Relaxed structures: I41/a BaMoO4(112) on R-3m Bi2Se3(0001)

1 cell of BaMoO4(112) on 4 of Bi2Se3(0001), with [11-1] along [10-10]; the film is strained by +5.0% and −3.5% in the plane and −0.1% along its normal. The learned potential PET-MAD placed the film on the substrate, for up to three pairs of terminations. DFT then relaxed up to 6 Å on each side of the interface, with the rest of the substrate held and the rest of the film rigid, and the same atoms of each slab alone.

The interface (12 Ba, 24 Bi, 12 Mo, 48 O and 36 Se atoms), relaxed in r2SCAN+rVV10:
132
Lattice="0 7.1838 0 -8.2951 0 0 0 0 61.44" pbc="T T F"
Se -8.287 0.007 6.845
Se -4.139 0.007 6.845
Se -6.213 3.599 6.845
Se -2.066 3.599 6.845
Bi -6.215 1.204 8.384
Bi -2.067 1.204 8.384
Bi -8.289 4.795 8.384
Bi -4.141 4.795 8.384
Se -8.29 2.398 10.32
Se -4.143 2.398 10.32
Se -6.216 5.99 10.32
Se -2.069 5.99 10.32
Bi -4.148 0 12.239
Bi 0 0 12.239
Bi -6.221 3.592 12.239
Bi -2.074 3.592 12.239
Se -6.221 1.197 13.798
Se -2.074 1.197 13.798
Se -4.148 4.789 13.798
Se 0 4.789 13.798
Se -4.148 2.395 16.545
Se 0 2.395 16.545
Se -6.221 5.986 16.545
Se -2.074 5.986 16.545
Bi -4.148 0 18.103
Bi 0 0 18.103
Bi -6.221 3.592 18.103
Bi -2.074 3.592 18.103
Se -6.221 1.197 20.039
Se -2.074 1.197 20.039
Se -4.148 4.789 20.039
Se 0 4.789 20.039
Bi -4.148 2.395 21.974
Bi 0 2.395 21.974
Bi -6.221 5.986 21.974
Bi -2.074 5.986 21.974
Se -4.148 0 23.533
Se 0 0 23.533
Se -6.221 3.592 23.533
Se -2.074 3.592 23.533
Se -6.221 1.197 26.28
Se -2.074 1.197 26.28
Se -4.148 4.789 26.28
Se 0 4.789 26.28
Bi -4.148 2.395 27.838
Bi 0 2.395 27.838
Bi -6.221 5.986 27.838
Bi -2.074 5.986 27.838
Se -6.193 3.586 29.705
Se -4.086 0.016 29.805
Se -0.069 0.032 29.766
Se -2.107 3.532 29.83
Bi -8.282 4.828 31.544
Bi -6.209 1.194 31.56
Bi -4.131 4.784 31.584
Bi -2.039 1.191 32.33
Se -4.368 2.471 33.233
Se -2.019 5.694 33.225
Se -6.289 6.06 33.215
Se -8.028 2.55 33.268
O -2.093 1.097 34.633
O -2.54 3.977 35.72
O -4.205 6.321 35.773
O -5.455 3.743 36.185
Ba -8.146 4.646 36.213
Ba -5.856 1.137 36.287
Mo -1.822 1.163 36.371
Mo -3.964 4.714 36.437
O -0.355 2.132 36.615
O -1.353 6.728 36.914
O -3.305 1.636 37.238
O -6.542 6.193 37.832
O -3.646 4.828 38.187
O -6.675 2.022 38.755
O -0.222 4.242 38.902
O -1.254 1.642 39.411
Mo -8.108 2.656 39.59
Mo -6.145 6.225 39.572
Ba -1.921 6.252 39.607
Ba -4.015 2.628 39.654
O -4.705 0.041 39.794
O -5.775 4.621 40.228
O -7.544 6.827 40.487
O -2.417 4.121 41.195
O -7.773 2.754 41.334
O -2.644 0.054 42.04
O -4.441 2.219 42.28
O -5.488 6.795 42.782
Ba -8.203 0.626 42.943
Ba -6.135 4.227 42.934
Mo -1.996 4.221 42.921
Mo -4.045 0.634 42.955
O -0.551 5.243 43.092
O -1.603 2.635 43.596
O -3.397 4.805 43.834
O -6.565 2.099 44.542
O -3.626 0.732 44.682
O -6.791 5.215 45.387
O -0.293 0.197 45.627
O -1.34 4.773 46.13
Mo -6.143 2.198 46.268
Ba -1.987 2.205 46.281
Mo -8.192 5.796 46.302
Ba -4.055 5.788 46.29
O -4.699 3.22 46.439
O -5.75 0.613 46.944
O -7.544 2.782 47.181
O -2.417 0.077 47.889
O -7.773 5.894 48.029
O -2.644 3.193 48.734
O -4.441 5.358 48.974
O -5.476 2.754 49.515
Ba -6.208 0.169 49.613
Mo -2.062 0.167 49.622
Ba -8.199 3.762 49.663
Mo -4.035 3.779 49.66
O -0.64 1.197 49.809
O -1.622 5.772 50.309
O -3.507 0.761 50.465
O -6.494 5.219 51.218
O -3.595 3.847 51.383
O -6.921 1.088 52.092
O -0.517 3.305 52.269
O -1.604 0.731 52.845
Ba -4.364 1.658 52.82
Ba -1.967 5.379 52.943
Mo -0.084 1.707 52.956
Mo -6.184 5.283 52.979
O -4.73 6.298 53.303
O -5.776 3.683 53.569
O -7.655 5.838 53.753
O -8.033 1.919 54.606

The strained slab of I41/a BaMoO4(112) alone (12 Ba, 12 Mo and 48 O atoms), relaxed in r2SCAN+rVV10:
72
Lattice="0 7.1838 0 -8.2951 0 0 0 0 33.6" pbc="T T F"
O -2.136 0.914 6.877
O -2.543 4.138 7.733
O -4.397 6.313 7.915
O -5.456 3.697 8.202
Mo -1.807 1.108 8.535
Ba -8.23 4.613 8.521
Mo -4.001 4.715 8.515
Ba -5.822 1.154 8.643
O -0.292 2.089 8.666
O -1.371 6.686 9.201
O -3.276 1.706 9.401
O -6.586 6.151 10.081
O -3.676 4.786 10.272
O -6.669 2.057 10.997
O -0.262 4.231 11.153
O -1.241 1.622 11.645
Mo -8.114 2.652 11.839
Mo -6.15 6.214 11.805
Ba -1.982 6.246 11.806
Ba -3.971 2.64 11.857
O -4.711 0.054 11.957
O -5.745 4.622 12.47
O -7.538 6.824 12.726
O -2.411 4.118 13.434
O -7.767 2.751 13.574
O -2.638 0.051 14.279
O -4.435 2.216 14.519
O -5.482 6.792 15.022
Ba -8.197 0.623 15.182
Mo -4.039 0.631 15.194
Ba -6.129 4.224 15.173
Mo -1.99 4.218 15.16
O -0.545 5.239 15.331
O -1.597 2.632 15.836
O -3.39 4.802 16.073
O -6.559 2.096 16.782
O -3.62 0.729 16.921
O -6.785 5.212 17.627
O -0.287 0.194 17.866
O -1.334 4.77 18.369
Mo -6.137 2.195 18.508
Ba -1.981 2.201 18.52
Mo -8.186 5.792 18.542
Ba -4.049 5.784 18.529
O -4.693 3.217 18.679
O -5.744 0.609 19.183
O -7.538 2.779 19.421
O -2.411 0.074 20.129
O -7.767 5.89 20.268
O -2.638 3.19 20.974
O -4.435 5.355 21.214
O -5.47 2.751 21.754
Ba -6.202 0.166 21.853
Mo -2.056 0.163 21.861
Ba -8.193 3.759 21.902
Mo -4.029 3.775 21.899
O -0.634 1.194 22.049
O -1.616 5.769 22.548
O -3.501 0.758 22.705
O -6.488 5.216 23.457
O -3.589 3.844 23.622
O -6.915 1.085 24.331
O -0.511 3.302 24.509
O -1.598 0.728 25.084
Ba -4.358 1.655 25.059
Mo -0.078 1.703 25.195
Mo -6.178 5.279 25.219
Ba -1.961 5.376 25.182
O -4.724 6.295 25.543
O -5.77 3.68 25.808
O -7.649 5.835 25.993
O -8.027 1.916 26.846
